Relaxed surfaces of Ti2SiC (P63/mmc)

Miller indices refer to the conventional cell with roughly a = 3.0 Å, c = 12.8 Å. A slab's termination, or an adsorbate's site, needn't be the most stable one. Unless it was free, the lattice is the bulk crystal's, which may come from another functional.

A (10-10) slab with Cl added as an adsorbate (16 C, 1 Cl, 16 Si and 32 Ti atoms), relaxed in r2SCAN with the first 32 atoms held:
65
Lattice="6.0913 0 0 0 12.8047 0 0 0 26.1297" pbc="T T F"
Si 1.523 9.604 6.348
Si 4.568 9.604 6.348
Ti 0 7.611 7.127
Ti 3.046 7.611 7.127
Ti 0 11.596 7.127
Ti 3.046 11.596 7.127
C 1.523 0.049 7.79
C 4.568 0.049 7.79
C 1.523 6.354 7.79
C 4.568 6.354 7.79
Ti 0 1.166 8.717
Ti 3.046 1.166 8.717
Ti 0 5.236 8.717
Ti 3.046 5.236 8.717
Si 0 9.604 8.816
Si 3.046 9.604 8.816
Si 1.523 3.201 9.559
Si 4.568 3.201 9.559
Ti 1.523 7.532 9.643
Ti 4.568 7.532 9.643
Ti 1.523 11.675 9.643
Ti 4.568 11.675 9.643
C 0 0.042 10.494
C 3.046 0.042 10.494
C 0 6.361 10.494
C 3.046 6.361 10.494
Si 1.523 9.604 11.277
Si 4.568 9.604 11.277
Ti 1.523 1.189 11.389
Ti 4.568 1.189 11.389
Ti 1.523 5.214 11.389
Ti 4.568 5.214 11.389
Ti 0.001 7.575 12.239
Ti 3.045 7.575 12.239
Ti 0.001 11.63 12.234
Ti 3.044 11.63 12.234
Si 0.011 3.2 12.326
Si 3.034 3.2 12.326
C 1.523 6.429 13.14
C 4.568 6.426 13.14
C 1.523 12.78 13.148
C 4.568 12.78 13.144
Ti 0.003 1.142 14.017
Ti 3.043 1.142 14.017
Ti 3.047 5.249 14.005
Ti 6.09 5.249 14.005
Si 0.013 9.601 14.028
Si 3.033 9.601 14.028
Si 1.523 3.171 14.863
Si 4.568 3.188 14.881
Ti 1.523 7.586 14.895
Ti 4.568 7.6 14.884
Ti 1.523 11.616 14.885
Ti 4.568 11.609 14.883
C 0.007 6.485 15.832
C 3.038 6.485 15.832
C 0.003 12.723 15.813
C 3.042 12.723 15.813
Ti 1.523 5.233 16.511
Ti 4.568 5.297 16.515
Ti 4.568 1.078 16.553
Ti 1.523 1.017 16.769
Si 3.156 3.203 17.122
Si 5.981 3.203 17.122
Cl 1.523 0.31 18.912

A (10-10) slab with Cl added as an adsorbate (16 C, 1 Cl, 16 Si and 32 Ti atoms), relaxed in r2SCAN with the first 32 atoms held:
65
Lattice="6.0913 0 0 0 12.8047 0 0 0 26.1297" pbc="T T F"
Si 1.523 9.604 6.348
Si 4.568 9.604 6.348
Ti 0 7.611 7.127
Ti 3.046 7.611 7.127
Ti 0 11.596 7.127
Ti 3.046 11.596 7.127
C 1.523 0.049 7.79
C 4.568 0.049 7.79
C 1.523 6.354 7.79
C 4.568 6.354 7.79
Ti 0 1.166 8.717
Ti 3.046 1.166 8.717
Ti 0 5.236 8.717
Ti 3.046 5.236 8.717
Si 0 9.604 8.816
Si 3.046 9.604 8.816
Si 1.523 3.201 9.559
Si 4.568 3.201 9.559
Ti 1.523 7.532 9.643
Ti 4.568 7.532 9.643
Ti 1.523 11.675 9.643
Ti 4.568 11.675 9.643
C 0 0.042 10.494
C 3.046 0.042 10.494
C 0 6.361 10.494
C 3.046 6.361 10.494
Si 1.523 9.604 11.277
Si 4.568 9.604 11.277
Ti 1.523 1.189 11.389
Ti 4.568 1.189 11.389
Ti 1.523 5.214 11.389
Ti 4.568 5.214 11.389
Ti 0 7.566 12.241
Ti 3.046 7.566 12.241
Ti 0 11.641 12.241
Ti 3.046 11.641 12.241
Si 0.032 3.201 12.361
Si 3.013 3.201 12.361
C 4.568 6.41 13.137
C 4.568 12.797 13.137
C 1.523 6.47 13.16
C 1.523 12.737 13.16
Si 3.273 9.604 13.893
Si 5.864 9.604 13.893
Ti 0.021 1.132 14.002
Ti 3.024 1.132 14.002
Ti 0.021 5.27 14.002
Ti 3.024 5.27 14.002
Si 4.568 3.201 14.707
Ti 4.568 7.519 14.914
Ti 4.568 11.688 14.914
Si 1.523 3.201 14.972
Ti 1.523 7.663 14.982
Ti 1.523 11.544 14.982
C 3.062 6.454 15.849
C 6.075 6.454 15.849
C 3.062 12.753 15.849
C 6.075 12.753 15.849
Ti 4.568 1.297 16.49
Ti 4.568 5.105 16.49
Ti 1.523 1.089 16.552
Ti 1.523 5.314 16.552
Cl 1.523 9.604 16.682
Si 0.239 3.201 17.326
Si 2.806 3.201 17.326

A (10-10) slab (16 C, 16 Si and 32 Ti atoms), relaxed in r2SCAN with the first 32 atoms held:
64
Lattice="6.0913 0 0 0 12.8047 0 0 0 26.1297" pbc="T T F"
Si 1.523 9.604 6.348
Si 4.568 9.604 6.348
Ti 0 7.611 7.127
Ti 3.046 7.611 7.127
Ti 0 11.596 7.127
Ti 3.046 11.596 7.127
C 1.523 0.049 7.79
C 4.568 0.049 7.79
C 1.523 6.354 7.79
C 4.568 6.354 7.79
Ti 0 1.166 8.717
Ti 3.046 1.166 8.717
Ti 0 5.236 8.717
Ti 3.046 5.236 8.717
Si 0 9.604 8.816
Si 3.046 9.604 8.816
Si 1.523 3.201 9.559
Si 4.568 3.201 9.559
Ti 1.523 7.532 9.643
Ti 4.568 7.532 9.643
Ti 1.523 11.675 9.643
Ti 4.568 11.675 9.643
C 0 0.042 10.494
C 3.046 0.042 10.494
C 0 6.361 10.494
C 3.046 6.361 10.494
Si 1.523 9.604 11.277
Si 4.568 9.604 11.277
Ti 1.523 1.189 11.389
Ti 4.568 1.189 11.389
Ti 1.523 5.214 11.389
Ti 4.568 5.214 11.389
Ti 0.004 7.586 12.245
Ti 3.042 7.586 12.245
Ti 0.004 11.621 12.244
Ti 3.042 11.621 12.244
Si 3.056 3.2 12.345
Si 6.081 3.2 12.345
C 1.523 6.433 13.144
C 4.568 6.443 13.138
C 1.523 12.772 13.144
C 4.568 12.763 13.138
Ti 3.055 1.135 13.993
Ti 6.082 1.135 13.993
Ti 3.055 5.264 13.992
Ti 6.082 5.264 13.992
Si 0.045 9.601 14.076
Si 3.001 9.601 14.076
Si 1.523 3.199 14.695
Ti 1.523 7.542 14.934
Ti 4.568 7.581 14.896
Ti 4.568 11.622 14.894
Ti 1.523 11.661 14.932
Si 4.568 3.2 14.986
C 0.016 6.438 15.846
C 3.03 6.438 15.846
C 0.016 12.763 15.845
C 3.03 12.763 15.845
Ti 1.523 1.314 16.485
Ti 1.523 5.082 16.485
Ti 4.568 1.093 16.553
Ti 4.568 5.303 16.553
Si 3.291 3.198 17.351
Si 5.846 3.198 17.351

A (10-10) slab with OH added as an adsorbate (16 C, 1 H, 1 O, 16 Si and 32 Ti atoms), relaxed in r2SCAN with the first 32 atoms held:
66
Lattice="6.0913 0 0 0 12.8047 0 0 0 26.1297" pbc="T T F"
Si 1.523 9.604 6.348
Si 4.568 9.604 6.348
Ti 0 7.611 7.127
Ti 3.046 7.611 7.127
Ti 0 11.596 7.127
Ti 3.046 11.596 7.127
C 1.523 0.049 7.79
C 4.568 0.049 7.79
C 1.523 6.354 7.79
C 4.568 6.354 7.79
Ti 0 1.166 8.717
Ti 3.046 1.166 8.717
Ti 0 5.236 8.717
Ti 3.046 5.236 8.717
Si 0 9.604 8.816
Si 3.046 9.604 8.816
Si 1.523 3.201 9.559
Si 4.568 3.201 9.559
Ti 1.523 7.532 9.643
Ti 4.568 7.532 9.643
Ti 1.523 11.675 9.643
Ti 4.568 11.675 9.643
C 0 0.042 10.494
C 3.046 0.042 10.494
C 0 6.361 10.494
C 3.046 6.361 10.494
Si 1.523 9.604 11.277
Si 4.568 9.604 11.277
Ti 1.523 1.189 11.389
Ti 4.568 1.189 11.389
Ti 1.523 5.214 11.389
Ti 4.568 5.214 11.389
Ti 3.05 7.585 12.245
Ti 6.088 7.585 12.245
Ti 3.05 11.624 12.249
Ti 6.088 11.624 12.248
Si 0.001 3.2 12.33
Si 3.044 3.2 12.333
C 1.523 6.439 13.14
C 4.569 6.431 13.146
C 1.523 12.773 13.15
C 4.568 12.78 13.154
Ti 0.02 1.144 14.015
Ti 3.025 1.145 14.018
Ti 0.01 5.256 13.987
Ti 3.036 5.255 13.988
Si 3.085 9.598 14.082
Si 6.053 9.598 14.081
Si 4.571 3.184 14.677
Ti 4.569 7.537 14.938
Ti 1.523 7.577 14.896
Ti 1.522 11.625 14.888
Ti 4.57 11.66 14.937
Si 1.518 3.177 15.016
C 3.067 6.42 15.842
C 6.072 6.421 15.842
C 3.069 12.766 15.836
C 6.07 12.768 15.831
Ti 4.574 1.291 16.477
Ti 4.57 5.063 16.478
Ti 1.523 5.293 16.558
Ti 1.534 0.833 16.944
Si 0.283 3.176 17.29
Si 2.768 3.176 17.282
O 1.553 0.019 18.562
H 1.979 12.101 19.02

A (10-10) slab with OH added as an adsorbate (16 C, 1 H, 1 O, 16 Si and 32 Ti atoms), relaxed in r2SCAN with the first 32 atoms held:
66
Lattice="6.0913 0 0 0 12.8047 0 0 0 26.1297" pbc="T T F"
Si 1.523 9.604 6.348
Si 4.568 9.604 6.348
Ti 0 7.611 7.127
Ti 3.046 7.611 7.127
Ti 0 11.596 7.127
Ti 3.046 11.596 7.127
C 1.523 0.049 7.79
C 4.568 0.049 7.79
C 1.523 6.354 7.79
C 4.568 6.354 7.79
Ti 0 1.166 8.717
Ti 3.046 1.166 8.717
Ti 0 5.236 8.717
Ti 3.046 5.236 8.717
Si 0 9.604 8.816
Si 3.046 9.604 8.816
Si 1.523 3.201 9.559
Si 4.568 3.201 9.559
Ti 1.523 7.532 9.643
Ti 4.568 7.532 9.643
Ti 1.523 11.675 9.643
Ti 4.568 11.675 9.643
C 0 0.042 10.494
C 3.046 0.042 10.494
C 0 6.361 10.494
C 3.046 6.361 10.494
Si 1.523 9.604 11.277
Si 4.568 9.604 11.277
Ti 1.523 1.189 11.389
Ti 4.568 1.189 11.389
Ti 1.523 5.214 11.389
Ti 4.568 5.214 11.389
Ti 0 7.583 12.238
Ti 3.046 7.586 12.236
Ti 0 11.62 12.234
Ti 3.046 11.622 12.234
Si 0 3.198 12.345
Si 3.046 3.199 12.341
C 1.521 6.441 13.134
C 4.57 6.441 13.134
C 1.521 12.766 13.136
C 4.571 12.766 13.136
Ti 0 1.132 14.005
Ti 3.046 1.127 14.003
Ti 0 5.261 14.003
Ti 3.046 5.277 13.987
Si 0 9.604 14.038
Si 3.046 9.602 14.03
Si 1.554 3.189 14.788
Si 4.538 3.189 14.788
Ti 1.52 7.584 14.903
Ti 4.571 7.584 14.903
Ti 1.524 11.62 14.897
Ti 4.568 11.62 14.897
C 0 6.484 15.846
C 3.045 6.494 15.843
C 0 12.708 15.806
C 3.046 12.737 15.837
Ti 1.522 1.157 16.522
Ti 4.569 1.156 16.522
Ti 1.546 5.22 16.473
Ti 4.545 5.22 16.473
Si 0 3.3 16.992
Si 3.046 3.215 17.266
O 0 1.768 18.027
H 0.008 1.891 18.982
